Relaxed structures from a DFT study of a regular Si-O bond near the interface of amorphous SiO2 on amorphous InGaZnO4

They can include metastable forms and reference structures, such as a clean host or a free molecule. Learned potentials proposed many of the starting structures, and made any amorphous part.

A reaction's end (Ga20H2In20O150Si35Zn20), relaxed in r2SCAN:
247
Lattice="11 0 0 0 11 0 0 0 26.3236" pbc="T T T"
O 6.867 4.537 0.019
Si 9.307 10.075 0.135
O 4.744 10.283 0.089
O 7.614 9.961 0.202
O 6.71 1.883 0.431
O 9.75 0.546 0.474
O 1.539 7.467 0.544
Zn 8.827 2.144 0.645
O 4.631 3.745 0.593
Zn 0.44 5.776 0.62
Ga 6.271 0.148 0.76
O 2.156 2.502 0.757
O 2.09 10.422 0.84
In 5.396 5.789 0.959
O 9.535 6.017 1.025
O 6.635 7.462 1.182
O 9.991 9.029 1.2
In 8.625 7.565 1.936
Ga 0.911 8.713 1.931
Zn 2.988 3.875 2.009
In 1.885 0.999 2.226
O 9.028 3.231 2.22
O 1.05 4.726 2.227
O 6.05 10.774 2.522
O 4.295 5.396 2.707
Zn 4.613 9.367 2.733
Ga 10.675 3.608 2.897
O 2.704 8.449 2.858
O 10.947 7.47 3.113
O 5.99 2.835 3.191
O 0.725 10.239 3.165
O 0.433 2.008 3.35
O 3.503 10.922 3.351
O 3.127 2.531 3.471
Zn 7.848 2.481 3.515
O 8.152 8.54 3.709
Ga 5.547 4.503 3.816
Zn 3.655 6.984 3.775
O 7.008 5.622 3.942
Zn 0.79 5.902 3.936
Zn 7.395 10.28 3.9
In 5.025 1.197 4.037
Ga 2.238 9.836 4.179
O 8.546 0.818 4.267
O 5.128 8.209 4.286
O 10.351 4.522 4.535
In 10.633 0.603 4.686
In 9.952 8.172 4.821
Zn 6.823 7.395 4.908
O 2.41 6.128 4.961
Ga 2.55 2.206 5.202
O 6.149 10.877 5.31
O 1.744 0.554 5.419
In 8.39 4.932 5.412
O 4.759 4.577 5.479
O 7.28 3.141 5.602
O 2.645 9 5.732
O 10.57 9.833 5.797
O 4.252 1.885 5.944
O 8.586 6.951 5.887
Zn 5.02 9.302 5.998
O 0.186 6.99 6.128
O 10.102 1.854 6.338
O 1.859 3.554 6.303
Ga 3.15 4.975 6.313
In 7.917 1.229 6.39
Zn 10.862 3.648 6.362
Ga 1.887 7.519 6.541
Ga 5.626 3.497 6.763
O 6.204 7.926 6.968
O 9.44 4.762 7.318
In 1.987 10.479 7.277
O 3.013 6.384 7.471
Ga 9.994 6.614 7.532
O 8.159 10.489 7.5
O 6.129 1.818 7.639
O 4.235 10.133 7.598
Ga 4.5 0.954 7.69
O 6.587 4.9 7.682
Zn 10.029 9.816 7.672
O 3.997 3.897 7.928
Ga 7.506 8.815 7.912
O 2.737 1.256 8.225
O 1.56 8.609 8.199
O 9.206 8.11 8.315
Zn 10.355 1.651 8.369
Zn 5.649 6.592 8.388
O 8.483 2.209 8.479
Ga 2.386 3.028 8.473
O 0.311 10.987 8.489
Ga 7.953 4.016 8.626
O 0.549 3.241 8.771
O 0.351 6.144 8.802
Ga 6.816 1.45 9.435
In 2.271 6.952 9.426
O 4.34 7.615 9.515
O 6.828 9.068 9.624
O 5.025 0.698 9.711
Ga 10.762 4.664 9.685
In 4.748 9.596 9.764
O 6.615 3.284 9.949
Zn 4.831 4.097 9.866
O 8.928 4.894 9.952
Zn 0.915 9.637 10.003
O 3.12 3.029 10.27
O 6.254 6.076 10.449
O 3.458 5.55 10.605
O 2.83 10.106 10.758
O 7.663 0.68 10.88
In 8.351 9.605 10.921
O 10.298 10.315 10.868
In 3.132 1.115 10.986
O 1.369 7.994 11.111
Ga 7.905 5.833 11.239
O 0.518 4.962 11.348
Ga 4.756 6.719 11.342
O 9.752 2.513 11.432
Zn 2.347 4.256 11.554
O 8.942 7.288 11.68
Ga 10.556 0.887 11.83
In 7.721 2.652 11.831
O 1.255 1.588 11.973
O 4.742 8.488 12.062
O 5.692 2.496 12.37
In 0.121 6.897 12.368
Zn 10.552 3.827 12.634
O 7.591 4.635 12.609
In 2.676 8.924 12.746
O 7.556 9.459 12.843
O 3.585 1.096 13.07
O 4.549 5.708 13.1
O 9.905 0.051 13.415
O 2.167 6.856 13.413
O 2.433 4.157 13.484
Ga 5.736 9.185 13.546
Si 5.088 1.523 13.555
Zn 8.491 7.881 13.571
O 5.91 0.119 13.675
Zn 7.889 0.199 13.709
O 10.214 5.492 13.664
O 10.385 8.385 13.706
O 1.348 10.16 13.774
In 5.938 4.207 13.917
Si 3.095 5.613 13.918
In 1.877 2.013 14
O 8.192 2.09 14.02
O 10.834 2.675 14.163
Si 10.811 9.883 14.153
O 6.621 7.741 14.418
O 4.056 9.203 14.528
O 5.076 2.519 14.802
Si 9.438 2.536 14.989
Si 9.734 5.442 15.208
O 8.631 6.639 15.43
O 9.058 4.016 15.547
O 3.399 5.637 15.509
O 6.334 5.286 15.559
Si 6.977 6.719 15.643
O 10.338 10.022 15.714
O 2.092 2.013 15.979
Si 4.029 9.68 16.096
O 9.687 1.539 16.233
O 0.012 5.667 16.154
O 5.356 10.581 16.296
O 2.717 10.509 16.517
O 7.87 10.745 16.502
Si 9.475 10.996 16.669
Si 3.57 5.106 17.035
Si 2.449 0.998 17.148
O 4.377 3.73 17.085
O 6.626 7.398 17.065
O 4.19 8.447 17.116
Si 6.484 0.172 17.266
O 6.294 1.773 17.41
O 2.071 4.935 17.652
Si 0.555 5.494 17.653
Si 5.233 7.491 17.895
O 3.768 1.405 18.021
Si 4.944 2.514 17.954
O 4.43 6.101 17.992
O 1.244 0.937 18.225
O 9.909 10.748 18.196
O 0.535 6.982 18.302
O 10.57 4.527 18.511
O 6.425 10.529 18.754
Si 10.903 0.698 19.061
O 10.053 2.053 19.317
O 5.705 8.068 19.344
O 5.337 3.074 19.432
O 2.572 8.085 19.625
Si 1.122 7.367 19.742
Si 10.328 3.563 19.786
Si 5.833 9.593 19.923
O 4.306 9.948 20.358
O 0.272 0.016 20.47
O 3.116 4.02 20.452
O 0.132 8.385 20.516
O 1.306 6.016 20.599
O 0.648 3.499 20.706
Si 4.696 3.839 20.684
O 9.107 4.105 20.73
O 5.273 5.345 20.888
Si 3.304 8.799 20.889
Si 1.763 4.566 21.116
Si 0.585 9.709 21.349
O 6.692 9.756 21.276
O 2.151 9.542 21.743
O 4.035 7.634 21.765
O 4.954 2.997 22.04
Si 5.009 6.386 22.096
H 1.903 1.649 22.244
H 2.602 1.413 22.327
Si 8.814 3.948 22.314
O 6.47 6.948 22.456
O 7.532 3.009 22.562
O 1.913 4.704 22.713
O 10.797 9.82 22.734
Si 6.721 10.345 22.805
O 6.044 0.814 22.895
O 8.889 8.023 22.883
Si 6.093 2.414 23.019
O 10.149 3.402 23.043
O 8.525 5.389 23.064
O 8.301 10.587 23.126
Si 7.841 6.866 23.261
O 4.368 5.542 23.354
Si 9.413 9.467 23.439
Si 2.915 5.043 23.919
O 6.057 9.347 23.867
O 5.761 2.873 24.542
Si 10.559 3.419 24.616
O 2.357 6.33 24.748
O 2.96 3.68 24.811
O 0.726 2.332 24.863
O 7.564 6.911 24.869
O 9.689 9.425 25.022
O 2.824 9.07 25.107
O 2.989 0.909 25.163
O 10.895 4.912 25.206
O 9.123 3.151 25.365
Si 2.241 2.355 25.461
In 8.695 5.251 25.666
Si 2.742 7.557 25.737
In 6.17 8.443 25.673
Si 3.143 10.459 25.929
Si 5.934 3.2 26.116
O 4.295 7.265 26.219

A reaction's end (Ga20H2In20O150Si35Zn20), relaxed in r2SCAN:
247
Lattice="11 0 0 0 11 0 0 0 26.3236" pbc="T T T"
In 8.741 4.547 0.126
Si 10.913 10.175 0.106
O 5.387 1.805 0.242
O 4.353 10.053 0.166
O 4.319 4.224 0.283
O 1.606 10.161 0.298
O 6.748 4.244 0.41
Ga 5.883 0.163 0.646
O 2.296 2.238 0.558
Zn 0.43 5.71 0.618
O 1.635 7.271 0.565
Zn 9.079 1.58 0.673
O 10.666 0.608 0.761
O 9.536 6.183 1.002
O 10.431 8.925 1.022
In 5.478 5.878 1.073
O 6.48 7.709 1.236
H 7.712 1.183 1.385
In 8.574 7.898 1.455
Zn 3.008 3.842 1.839
O 9.213 3.315 1.895
In 1.721 0.944 2.082
Ga 1.045 8.412 2.056
O 1.113 4.649 2.183
O 5.965 10.694 2.401
Zn 4.6 9.27 2.554
O 4.319 5.355 2.736
O 2.792 8.381 2.822
Zn 7.825 2.256 2.864
Ga 10.733 3.588 2.873
O 0.788 10.158 3.045
O 6.006 2.753 3.128
O 3.412 10.914 3.098
O 0.08 7.321 3.178
O 3.094 2.532 3.344
O 0.417 1.979 3.351
O 8.287 8.672 3.365
O 7.021 5.506 3.677
Zn 7.403 10.332 3.739
Ga 5.559 4.396 3.802
Zn 3.716 6.926 3.815
In 4.947 1.138 3.895
Zn 0.845 5.768 4.003
O 8.536 0.908 4.111
Ga 2.263 9.881 4.139
O 5.17 8.208 4.207
Zn 6.887 7.385 4.377
O 10.349 4.47 4.49
In 10.587 0.583 4.658
In 9.914 8.109 4.693
O 2.436 6.123 4.991
Ga 2.495 2.207 5.072
O 6.175 10.886 5.181
O 1.722 0.516 5.327
In 8.377 4.956 5.273
O 4.763 4.563 5.46
O 8.4 7.002 5.562
O 7.228 3.257 5.661
O 2.636 8.978 5.665
O 10.54 9.78 5.654
O 4.175 1.794 5.794
Zn 5.131 9.276 5.953
O 0.136 6.973 6.115
In 7.84 1.285 6.238
O 1.822 3.539 6.215
O 10.043 1.847 6.286
Ga 3.155 4.938 6.332
Zn 10.819 3.636 6.375
Ga 1.871 7.497 6.494
Ga 5.683 3.602 6.785
O 6.163 7.991 7.055
O 9.393 4.845 7.238
In 2.007 10.462 7.217
O 8.184 10.542 7.366
Ga 4.463 0.999 7.541
O 2.964 6.363 7.477
Zn 10.037 9.806 7.53
O 4.251 10.166 7.516
O 6.085 1.854 7.576
Ga 10.079 6.599 7.601
O 6.538 4.985 7.763
O 3.957 3.863 7.871
Ga 7.513 8.89 7.852
O 2.722 1.25 8.159
O 9.2 8.111 8.182
O 1.552 8.604 8.15
Zn 10.275 1.607 8.312
O 8.449 2.27 8.446
Ga 2.344 3.001 8.444
O 0.294 10.974 8.386
Zn 5.706 6.692 8.455
Ga 7.959 4.084 8.589
O 0.499 3.235 8.704
O 0.374 6.114 8.857
Ga 6.784 1.519 9.387
In 2.293 6.983 9.42
O 4.33 7.685 9.55
O 6.87 9.193 9.577
O 5.017 0.754 9.687
Ga 10.777 4.616 9.737
In 4.761 9.666 9.679
Zn 4.802 4.127 9.81
O 6.589 3.346 9.919
O 8.945 4.933 9.928
Zn 0.932 9.689 9.964
O 3.081 3.057 10.225
O 6.319 6.233 10.462
O 3.53 5.571 10.59
O 2.839 10.159 10.73
O 7.675 0.78 10.838
O 10.327 10.42 10.817
In 8.371 9.726 10.879
In 3.191 1.157 10.992
O 1.385 8.043 11.087
Ga 7.954 5.912 11.225
O 9.797 2.6 11.418
O 0.554 4.983 11.37
Ga 4.791 6.786 11.355
Zn 2.395 4.3 11.55
O 9.012 7.346 11.664
Ga 10.603 0.969 11.813
In 7.743 2.738 11.773
O 1.304 1.648 11.976
O 4.758 8.548 12.1
O 5.729 2.559 12.361
In 0.152 6.948 12.361
O 7.631 4.701 12.584
Zn 10.565 3.891 12.676
In 2.709 8.987 12.737
O 7.575 9.532 12.788
O 3.636 1.162 13.074
O 4.598 5.779 13.1
O 9.944 0.111 13.38
O 2.207 6.917 13.396
O 2.485 4.225 13.479
Zn 8.526 7.972 13.536
Zn 7.929 0.279 13.625
Si 5.141 1.596 13.558
Ga 5.765 9.26 13.562
O 5.957 0.188 13.694
O 10.225 5.564 13.674
O 10.417 8.448 13.695
O 1.383 10.214 13.778
In 6.002 4.285 13.921
Si 3.143 5.683 13.915
In 1.921 2.088 13.988
O 8.231 2.157 13.985
Si 10.839 9.946 14.14
O 10.867 2.721 14.183
O 6.72 7.867 14.454
O 4.101 9.286 14.571
O 5.151 2.596 14.801
Si 9.454 2.589 14.986
Si 9.764 5.499 15.225
O 9.073 4.072 15.538
O 6.372 5.404 15.544
O 3.448 5.725 15.506
O 8.69 6.706 15.502
Si 7.037 6.823 15.677
O 10.338 10.087 15.691
O 2.233 2.156 15.946
O 0.076 5.669 16.139
Si 4.077 9.784 16.132
O 9.671 1.587 16.231
O 5.413 10.669 16.342
O 2.777 10.644 16.544
Si 9.513 0.045 16.696
O 7.916 10.751 16.667
Si 3.647 5.183 17.026
Si 2.539 1.154 17.139
O 4.514 3.844 17.062
O 6.647 7.494 17.097
O 4.214 8.567 17.179
Si 6.519 0.239 17.352
O 6.382 1.851 17.443
O 2.154 4.929 17.629
Si 0.642 5.498 17.629
Si 5.26 7.597 17.937
O 3.845 1.549 18.038
Si 5.046 2.633 17.957
O 4.455 6.202 18.008
O 1.3 1.17 18.175
O 10.057 10.808 18.189
O 0.67 6.996 18.256
O 10.653 4.549 18.501
O 6.351 10.652 18.862
Si 0.014 0.798 19.042
O 10.089 2.091 19.373
O 5.449 3.224 19.421
O 5.732 8.167 19.399
Si 1.173 7.389 19.723
O 2.639 8.087 19.719
Si 10.419 3.609 19.799
Si 5.829 9.676 20.032
O 0.503 0.07 20.392
O 3.24 4.237 20.4
O 0.136 8.432 20.396
O 0.788 3.491 20.647
O 1.266 6.053 20.621
O 4.312 9.958 20.566
Si 4.801 3.962 20.682
O 9.261 4.225 20.767
O 5.457 5.418 21.003
Si 3.307 8.78 21.033
Si 1.837 4.618 21.074
Si 0.564 9.731 21.268
O 6.749 9.884 21.364
O 2.068 9.457 21.849
O 4.068 7.615 21.882
O 4.959 3.028 21.998
Si 5.101 6.414 22.231
Si 8.851 4.041 22.324
O 7.552 3.095 22.415
O 10.52 9.915 22.464
O 1.967 4.67 22.671
O 6.511 7.043 22.711
Si 6.618 10.41 22.913
O 6.131 0.951 23.021
Si 6.142 2.559 22.995
O 10.11 3.383 23.1
O 8.549 5.432 23.109
O 4.4 5.495 23.408
O 8.982 7.994 23.433
Si 7.863 6.811 23.59
Si 9.479 9.527 23.596
O 8.145 10.451 23.565
O 5.685 9.504 23.845
Si 2.988 4.826 23.891
O 5.904 3.22 24.46
O 3.036 3.32 24.54
O 0.709 2.116 24.729
Si 10.473 3.159 24.657
O 2.854 0.595 24.854
O 2.329 5.952 24.87
O 2.735 8.729 24.881
O 10.262 9.893 24.984
O 7.385 6.815 25.137
Si 2.244 2.085 25.257
O 9.086 2.644 25.39
H 7.606 10.436 25.377
O 10.748 4.531 25.501
In 5.947 8.379 25.529
Si 2.959 10.17 25.628
Si 2.747 7.285 25.688
Si 5.551 3.301 26.044
O 4.302 7.152 26.142
O 7.232 10.081 26.209

A reaction's end (Ga20H2In20O150Si35Zn20), relaxed in HSE06:
247
Lattice="11 0 0 0 11 0 0 0 26.3236" pbc="T T T"
Si 9.307 10.052 0.06
O 7.625 9.955 0.194
O 9.763 0.534 0.3
O 6.758 1.903 0.418
O 1.558 7.535 0.518
Zn 8.886 2.145 0.566
O 4.68 3.75 0.573
Zn 0.436 5.84 0.594
Ga 6.303 0.17 0.732
O 2.18 2.562 0.746
O 2.228 10.521 0.837
In 5.395 5.798 0.906
O 9.528 6.07 0.99
O 6.646 7.454 1.111
O 10.002 9.056 1.163
In 8.609 7.618 1.87
Ga 0.924 8.72 1.94
Zn 2.992 3.912 2.011
In 1.943 1.042 2.215
O 9.071 3.208 2.164
O 1.043 4.761 2.201
O 6.048 10.789 2.489
O 4.32 5.415 2.675
Zn 4.611 9.4 2.751
Ga 10.695 3.617 2.864
O 2.718 8.477 2.855
O 10.97 7.493 3.101
O 0.756 10.269 3.113
O 5.997 2.839 3.2
O 0.449 2.014 3.31
Zn 7.861 2.494 3.444
O 3.521 10.948 3.391
O 3.13 2.55 3.459
O 8.16 8.556 3.654
Ga 5.547 4.51 3.803
Zn 3.661 7.001 3.761
O 7.01 5.611 3.932
Zn 0.793 5.912 3.922
Zn 7.415 10.307 3.859
In 5.048 1.209 4.04
O 8.555 0.85 4.234
Ga 2.233 9.864 4.172
O 5.138 8.22 4.284
O 10.35 4.523 4.502
In 10.636 0.63 4.648
In 9.943 8.17 4.782
O 2.417 6.139 4.946
Zn 6.837 7.398 4.86
Ga 2.558 2.204 5.188
O 6.179 10.894 5.283
O 1.728 0.565 5.405
In 8.404 4.941 5.383
O 4.755 4.577 5.465
O 7.289 3.169 5.605
O 2.614 9.018 5.721
O 10.535 9.85 5.714
O 8.586 6.955 5.827
O 4.252 1.88 5.918
Zn 5.065 9.321 5.992
O 0.184 7.019 6.106
O 10.102 1.866 6.307
O 1.862 3.563 6.264
Zn 10.866 3.658 6.336
Ga 3.146 4.98 6.298
In 7.926 1.259 6.36
Ga 1.885 7.531 6.529
Ga 5.642 3.526 6.751
O 6.234 7.957 6.975
O 9.446 4.791 7.288
In 1.996 10.488 7.263
O 2.987 6.381 7.458
Ga 10.01 6.628 7.512
O 8.173 10.525 7.465
O 6.124 1.84 7.614
Zn 10.038 9.835 7.596
O 4.243 10.154 7.572
Ga 4.499 0.975 7.664
O 6.583 4.913 7.69
O 3.987 3.893 7.908
Ga 7.528 8.86 7.902
O 2.736 1.265 8.18
O 1.582 8.624 8.192
Zn 10.356 1.66 8.341
O 9.219 8.132 8.256
O 8.481 2.233 8.449
Zn 5.702 6.631 8.402
Ga 2.387 3.023 8.466
O 0.31 10.986 8.452
Ga 7.959 4.03 8.608
O 0.555 3.259 8.745
O 0.359 6.165 8.789
Ga 6.804 1.487 9.404
In 2.289 6.97 9.41
O 4.35 7.64 9.507
O 6.844 9.123 9.607
O 5.021 0.714 9.681
Ga 10.778 4.682 9.663
In 4.747 9.62 9.722
Zn 4.822 4.085 9.832
O 6.617 3.305 9.935
O 8.945 4.89 9.93
Zn 0.914 9.641 9.993
O 3.113 3.015 10.258
O 6.295 6.134 10.439
O 3.491 5.557 10.574
O 2.852 10.121 10.75
O 7.658 0.721 10.835
In 8.34 9.693 10.908
O 10.299 10.344 10.858
In 3.149 1.118 11.012
O 1.385 7.991 11.102
Ga 7.933 5.831 11.224
O 0.531 4.966 11.328
Ga 4.779 6.729 11.322
O 9.769 2.497 11.446
Zn 2.366 4.281 11.53
O 8.982 7.261 11.681
In 7.741 2.648 11.817
Ga 10.586 0.887 11.861
O 1.284 1.577 12
O 4.747 8.479 12.067
O 5.725 2.492 12.358
In 0.13 6.898 12.355
Zn 10.568 3.828 12.622
O 7.602 4.623 12.577
In 2.695 8.904 12.734
O 7.569 9.477 12.817
O 3.614 1.132 13.077
O 4.571 5.701 13.077
O 9.932 0.03 13.425
O 2.195 6.848 13.391
Si 5.125 1.535 13.548
O 2.462 4.162 13.461
Zn 8.509 7.893 13.537
Ga 5.754 9.188 13.533
O 5.931 0.125 13.671
O 10.241 5.486 13.656
O 10.402 8.372 13.706
Zn 7.911 0.188 13.766
O 1.37 10.114 13.763
In 5.967 4.22 13.894
Si 3.124 5.613 13.899
In 1.915 2.056 14.006
O 8.235 2.083 14.007
O 10.866 2.677 14.154
Si 10.838 9.861 14.155
O 6.671 7.771 14.422
O 4.085 9.212 14.516
O 5.13 2.539 14.783
Si 9.472 2.534 14.977
Si 9.761 5.435 15.197
O 8.665 6.629 15.426
O 9.088 4.009 15.535
O 6.36 5.308 15.52
O 3.423 5.627 15.487
Si 7.018 6.728 15.631
O 10.362 10.009 15.714
O 2.103 1.985 15.977
O 0.041 5.652 16.137
Si 4.061 9.681 16.081
O 9.725 1.532 16.214
O 5.379 10.591 16.284
O 2.749 10.497 16.517
O 7.893 10.768 16.467
Si 9.501 10.996 16.653
Si 3.597 5.106 17.014
Si 2.469 0.979 17.147
O 4.398 3.73 17.074
O 6.666 7.386 17.059
O 4.237 8.443 17.085
Si 6.509 0.181 17.247
O 6.308 1.776 17.408
O 2.1 4.936 17.63
Si 0.584 5.487 17.633
Si 4.956 2.514 17.946
Si 5.268 7.488 17.872
O 3.783 1.406 18.011
O 4.456 6.104 17.961
O 1.27 0.897 18.228
O 9.916 10.751 18.183
O 0.562 6.975 18.272
O 10.601 4.527 18.495
O 6.466 10.524 18.723
Si 10.917 0.688 19.049
O 10.091 2.056 19.29
O 5.727 8.075 19.318
O 5.34 3.07 19.425
O 2.585 8.117 19.576
Si 1.158 7.364 19.704
Si 10.345 3.564 19.765
Si 5.852 9.601 19.887
O 4.325 9.966 20.304
O 0.248 0.004 20.464
O 3.113 3.947 20.489
O 0.157 8.364 20.48
O 1.383 6.015 20.55
O 0.646 3.519 20.707
Si 4.701 3.825 20.68
O 9.109 4.088 20.692
O 5.226 5.351 20.842
Si 3.314 8.831 20.837
Si 1.776 4.565 21.113
O 6.701 9.774 21.238
Si 0.587 9.689 21.315
O 4.038 7.667 21.712
O 2.16 9.572 21.692
O 5.01 3.007 22.035
Si 4.994 6.41 22.037
Si 8.831 3.941 22.278
O 6.463 6.945 22.38
O 7.585 2.964 22.543
O 1.907 4.745 22.707
O 10.8 9.741 22.701
O 8.872 7.99 22.792
Si 6.746 10.344 22.767
O 6.072 0.808 22.893
Si 6.139 2.405 23.008
O 10.182 3.45 23.012
O 8.498 5.375 23.003
O 8.331 10.569 23.067
Si 7.822 6.848 23.193
O 4.36 5.595 23.309
Si 9.399 9.411 23.382
O 6.1 9.33 23.818
Si 2.914 5.124 23.896
O 5.818 2.88 24.526
H 0.862 10.606 24.528
Si 10.601 3.507 24.578
O 2.364 6.43 24.698
O 0.792 2.452 24.838
O 2.997 3.791 24.823
O 7.551 6.903 24.799
H 0.603 0.075 25.039
O 9.608 9.311 24.972
O 3.072 1.02 25.143
O 2.867 9.146 25.092
O 10.899 5.007 25.158
O 9.181 3.221 25.34
Si 2.297 2.448 25.454
In 8.704 5.297 25.633
In 6.182 8.459 25.626
Si 2.76 7.635 25.709
Si 3.213 10.55 25.887
Si 5.982 3.215 26.097
O 4.302 7.298 26.194
O 6.895 4.561 26.319
O 4.817 10.338 26.311

A reaction's end (Ga20H2In20O150Si35Zn20), relaxed in HSE06:
247
Lattice="11 0 0 0 11 0 0 0 26.3236" pbc="T T T"
O 4.496 10.138 0.022
O 6.873 4.451 0.201
Si 10.01 10.453 0.25
O 6.327 1.833 0.358
O 4.525 3.934 0.471
Ga 5.941 0.126 0.635
H 8.691 0.164 0.587
O 10.893 0.74 0.631
O 1.575 7.314 0.565
Zn 9.318 1.967 0.658
O 2.276 2.354 0.665
Zn 0.366 5.742 0.653
O 1.957 10.116 0.764
In 5.44 5.829 1.022
O 9.478 6.153 0.968
O 6.587 7.563 1.071
O 10.185 9.142 1.165
In 8.585 7.804 1.663
Zn 3.012 3.807 1.934
Ga 1.073 8.643 1.944
In 1.635 0.845 1.989
O 9.191 3.095 2.168
O 1.06 4.663 2.182
O 5.993 10.72 2.398
O 4.32 5.44 2.715
Zn 4.567 9.399 2.718
O 2.777 8.477 2.888
Ga 10.765 3.558 2.96
O 0.064 7.452 3.075
O 3.403 0.041 3.208
O 6.023 2.822 3.159
O 0.727 10.216 3.171
O 0.612 2.012 3.444
Zn 7.862 2.492 3.412
O 3.29 2.745 3.544
O 8.216 8.64 3.497
Ga 5.493 4.454 3.811
O 6.988 5.546 3.848
Zn 3.693 6.995 3.815
Zn 7.384 10.351 3.79
Zn 0.831 5.88 3.914
In 4.958 1.242 3.97
O 8.579 0.855 4.204
Ga 2.25 9.946 4.197
O 5.17 8.239 4.265
O 10.363 4.519 4.519
Zn 6.872 7.398 4.625
In 10.648 0.61 4.7
In 9.963 8.162 4.691
O 2.421 6.135 4.97
Ga 2.517 2.23 5.121
O 6.14 10.928 5.197
O 1.761 0.548 5.427
In 8.383 4.981 5.356
O 4.78 4.609 5.499
O 7.297 3.189 5.6
O 8.521 7.013 5.663
O 2.644 9.018 5.705
O 10.532 9.813 5.699
O 4.211 1.862 5.907
Zn 5.111 9.318 5.987
O 0.169 7.027 6.101
In 7.909 1.269 6.332
O 10.091 1.872 6.312
O 1.851 3.553 6.292
Ga 3.154 4.964 6.319
Zn 10.851 3.672 6.376
Ga 1.891 7.526 6.5
Ga 5.662 3.546 6.76
O 6.212 7.981 7.022
O 9.427 4.846 7.264
In 2.024 10.479 7.279
O 8.18 10.53 7.421
O 2.98 6.382 7.463
Ga 10.07 6.634 7.548
Ga 4.485 1.002 7.62
O 6.123 1.85 7.602
Zn 10.045 9.814 7.566
O 4.263 10.173 7.562
O 6.586 4.932 7.701
O 3.985 3.884 7.906
Ga 7.531 8.873 7.889
O 2.738 1.253 8.231
O 9.214 8.118 8.226
O 1.576 8.617 8.177
Zn 10.336 1.642 8.344
Ga 2.369 3.019 8.444
Zn 5.711 6.658 8.41
O 0.304 10.975 8.432
O 8.475 2.255 8.451
Ga 7.963 4.056 8.606
O 0.53 3.255 8.74
O 0.38 6.148 8.818
Ga 6.794 1.515 9.406
In 2.303 6.989 9.408
O 4.351 7.671 9.525
O 6.867 9.172 9.601
O 5.03 0.739 9.69
Ga 10.785 4.667 9.698
In 4.763 9.65 9.701
Zn 4.807 4.1 9.821
O 6.61 3.334 9.932
O 8.952 4.906 9.934
Zn 0.918 9.663 9.991
O 3.092 3.045 10.248
O 6.314 6.186 10.44
O 3.512 5.579 10.579
O 2.855 10.141 10.743
O 7.67 0.768 10.845
O 10.306 10.387 10.849
In 8.35 9.739 10.899
In 3.158 1.141 10.983
O 1.387 8.014 11.096
Ga 7.945 5.87 11.22
Ga 4.793 6.764 11.325
O 0.54 4.982 11.351
O 9.784 2.543 11.453
Zn 2.382 4.309 11.536
O 9.003 7.288 11.681
In 7.752 2.704 11.802
Ga 10.597 0.927 11.854
O 1.296 1.603 11.995
O 4.753 8.51 12.084
O 5.745 2.538 12.365
In 0.139 6.923 12.359
O 7.614 4.668 12.581
Zn 10.575 3.86 12.655
In 2.702 8.94 12.726
O 7.572 9.508 12.803
O 3.631 1.168 13.056
O 4.585 5.74 13.085
O 9.941 0.063 13.412
O 2.205 6.886 13.39
Si 5.136 1.573 13.544
O 2.476 4.202 13.468
Zn 8.516 7.93 13.529
Ga 5.761 9.226 13.54
O 5.942 0.163 13.671
Zn 7.92 0.24 13.698
O 10.249 5.521 13.675
O 10.406 8.403 13.7
O 1.376 10.142 13.768
In 5.98 4.258 13.902
Si 3.137 5.654 13.903
In 1.934 2.088 13.987
O 8.246 2.123 14.009
Si 10.84 9.892 14.149
O 10.878 2.695 14.173
O 6.695 7.822 14.438
O 4.097 9.246 14.535
O 5.135 2.575 14.783
Si 9.48 2.558 14.99
Si 9.768 5.47 15.215
O 6.364 5.357 15.527
O 3.434 5.684 15.493
O 8.673 6.661 15.453
O 9.109 4.037 15.555
Si 7.029 6.773 15.647
O 10.345 10.033 15.702
O 2.164 2.056 15.953
Si 4.074 9.731 16.093
O 9.71 1.547 16.226
O 0.05 5.705 16.153
O 5.393 10.64 16.29
O 2.764 10.557 16.52
O 7.899 10.765 16.572
Si 9.505 0.009 16.672
Si 3.614 5.164 17.018
Si 2.504 1.052 17.128
O 4.424 3.792 17.074
O 6.668 7.436 17.075
O 4.241 8.512 17.127
Si 6.502 0.222 17.283
O 6.335 1.826 17.408
O 2.119 4.993 17.636
Si 0.595 5.518 17.643
Si 4.987 2.573 17.937
Si 5.276 7.545 17.895
O 3.812 1.466 18.009
O 4.465 6.161 17.977
O 1.291 1.01 18.193
O 9.989 10.749 18.181
O 0.543 6.989 18.326
O 10.633 4.515 18.478
O 6.363 10.602 18.774
Si 10.97 0.716 19.03
O 10.089 2.045 19.306
O 5.378 3.13 19.415
O 5.732 8.126 19.351
Si 10.37 3.559 19.749
O 2.551 8.102 19.68
Si 1.107 7.371 19.772
Si 5.817 9.645 19.941
O 0.383 0.02 20.417
O 3.143 4.092 20.388
O 0.101 8.384 20.535
O 4.298 9.937 20.45
O 1.282 6.023 20.634
O 0.681 3.49 20.68
Si 4.713 3.88 20.657
O 9.14 4.117 20.662
O 5.319 5.366 20.907
Si 3.282 8.791 20.956
Si 1.783 4.567 21.086
Si 0.56 9.722 21.334
O 6.727 9.874 21.262
O 4.022 7.61 21.795
O 2.101 9.507 21.811
O 4.916 3.011 22.005
Si 5.034 6.394 22.117
Si 8.796 3.988 22.231
O 7.498 3.067 22.454
O 6.488 7.002 22.473
O 10.643 9.935 22.626
O 1.96 4.633 22.678
Si 6.59 10.375 22.809
O 8.556 5.444 22.941
O 6.024 0.887 22.952
Si 6.08 2.494 22.993
O 10.078 3.396 23.015
O 8.913 8.064 23.213
Si 7.844 6.851 23.315
O 4.387 5.523 23.357
O 8.124 10.536 23.383
Si 9.408 9.578 23.554
O 5.777 9.354 23.724
Si 2.975 4.882 23.889
O 5.823 3.078 24.481
Si 10.491 3.387 24.576
O 3.032 3.439 24.653
O 0.705 2.361 24.791
O 2.335 6.061 24.811
O 7.438 6.749 24.883
O 2.684 8.841 24.981
O 2.737 0.675 25.052
O 9.925 9.891 25.062
O 10.729 4.872 25.22
H 7.521 10.391 25.296
Si 2.212 2.212 25.368
O 9.12 2.972 25.383
In 5.92 8.349 25.492
Si 2.695 7.364 25.699
In 8.626 5.138 25.762
Si 2.946 10.236 25.813
Si 5.828 3.245 26.099
O 4.262 7.159 26.145
O 7.161 9.983 26.097
